Relaxed structures: Ru(0001) on SnO2-ended BaSnO3(001) (cubic perovskite structure)

The metal film is strained to fit the substrate, and the learned potential PET-MAD placed it. DFT then relaxed the substrate's upper half and the film's two nearest planes, with the rest of the film rigid.

The substrate's slab alone (12 Ba, 36 O and 12 Sn atoms), relaxed in r2SCAN+rVV10:
60
Lattice="4.1183 8.2366 0 -8.2366 8.2366 0 0 0 26.0101" pbc="T T F"
O -2.059 2.059 5.5
O -6.177 6.178 5.5
O -2.059 6.178 5.5
O 2.059 6.178 5.5
O -6.177 10.296 5.5
O -2.059 10.296 5.5
Ba 0 0 5.596
Ba -4.118 4.118 5.596
Ba 0 4.118 5.596
Ba -4.118 8.236 5.596
Ba 0 8.236 5.596
Ba -4.118 12.355 5.596
Sn -2.059 2.059 7.538
O 0 2.059 7.538
O -2.059 4.118 7.538
O 2.059 4.118 7.538
Sn -6.178 6.177 7.538
O -4.118 6.177 7.538
Sn -2.059 6.177 7.538
O 0 6.177 7.538
Sn 2.059 6.177 7.538
O -6.177 8.237 7.538
O -2.059 8.237 7.538
O 2.059 8.237 7.538
Sn -6.177 10.296 7.538
O -4.118 10.296 7.538
Sn -2.059 10.296 7.538
O 0 10.296 7.538
O -2.059 12.355 7.538
O -4.118 14.414 7.538
O -2.059 2.059 9.612
O -6.178 6.177 9.612
O -2.059 6.177 9.612
O 2.059 6.177 9.612
O -6.178 10.295 9.612
O -2.06 10.295 9.612
Ba 0 0 9.662
Ba -4.119 4.118 9.662
Ba 0 4.118 9.662
Ba -4.119 8.236 9.662
Ba 0 8.236 9.662
Ba -4.119 12.355 9.662
Sn -2.06 6.177 11.628
Sn 2.058 6.177 11.628
Sn -6.178 10.295 11.628
Sn -2.06 10.295 11.628
Sn 2.058 10.295 11.628
Sn -2.06 14.413 11.628
O -0.001 2.058 11.654
O -2.06 4.117 11.653
O 2.058 4.117 11.653
O -4.119 6.176 11.654
O -0.001 6.176 11.654
O -6.178 8.236 11.653
O -2.06 8.236 11.653
O 2.058 8.236 11.653
O -4.119 10.294 11.654
O -0.001 10.294 11.654
O -2.06 12.354 11.653
O -4.119 14.413 11.654

The strained film alone (68 Ru atoms), relaxed in r2SCAN+rVV10:
68
Lattice="4.1183 8.2366 0 -8.2366 8.2366 0 0 0 26.0101" pbc="T T F"
Ru -0.11 0.833 13.918
Ru -1.079 3.255 13.918
Ru 0.617 5.193 13.918
Ru -2.048 5.678 13.918
Ru -4.712 6.162 13.918
Ru 2.313 7.131 13.918
Ru -0.352 7.616 13.918
Ru -3.017 8.1 13.918
Ru -5.681 8.585 13.918
Ru 1.344 9.554 13.918
Ru -1.321 10.038 13.918
Ru -3.986 10.523 13.918
Ru -6.65 11.007 13.918
Ru 0.375 11.976 13.918
Ru -2.29 12.461 13.918
Ru -4.955 12.945 13.918
Ru -3.259 14.884 13.918
Ru 0.128 2.318 16.009
Ru -2.536 2.802 16.009
Ru 1.824 4.256 16.009
Ru -0.841 4.74 16.009
Ru -3.505 5.225 16.009
Ru 0.855 6.678 16.009
Ru -1.81 7.163 16.009
Ru -4.474 7.647 16.009
Ru -7.139 8.132 16.009
Ru 2.551 8.616 16.009
Ru -0.114 9.101 16.009
Ru -2.779 9.585 16.009
Ru -5.443 10.07 16.009
Ru -1.083 11.524 16.009
Ru -3.747 12.008 16.009
Ru -2.052 13.946 16.009
Ru -4.716 14.431 16.009
Ru -0.112 0.829 18.166
Ru -1.081 3.252 18.166
Ru 0.615 5.19 18.166
Ru -2.05 5.675 18.166
Ru -4.715 6.159 18.166
Ru 2.311 7.128 18.166
Ru -0.354 7.613 18.166
Ru -3.019 8.097 18.166
Ru -5.684 8.582 18.166
Ru 1.342 9.551 18.166
Ru -1.323 10.035 18.166
Ru -3.988 10.52 18.166
Ru -6.653 11.004 18.166
Ru 0.373 11.973 18.166
Ru -2.292 12.458 18.166
Ru -4.957 12.942 18.166
Ru -3.261 14.88 18.166
Ru 0.13 2.283 20.294
Ru -2.534 2.768 20.294
Ru 1.826 4.221 20.294
Ru -0.839 4.706 20.294
Ru -3.503 5.19 20.294
Ru 0.857 6.644 20.294
Ru -1.808 7.128 20.294
Ru -4.472 7.613 20.294
Ru -7.137 8.097 20.294
Ru 2.553 8.582 20.294
Ru -0.112 9.066 20.294
Ru -2.777 9.551 20.294
Ru -5.441 10.035 20.294
Ru -1.081 11.489 20.294
Ru -3.746 11.973 20.294
Ru -2.05 13.911 20.294
Ru -4.715 14.396 20.294
